Relaxed crystal structures

In3AlAs4 (P-43m), relaxed in r2SCAN+rVV10:
{"group": "P-43m", "cell": {"a": 5.972}, "sites": [["In", "3c", 0, 0.5, 0.5], ["Al", "1a", 0, 0, 0], ["As", "4e", 0.2392, 0.2392, 0.2392]]}
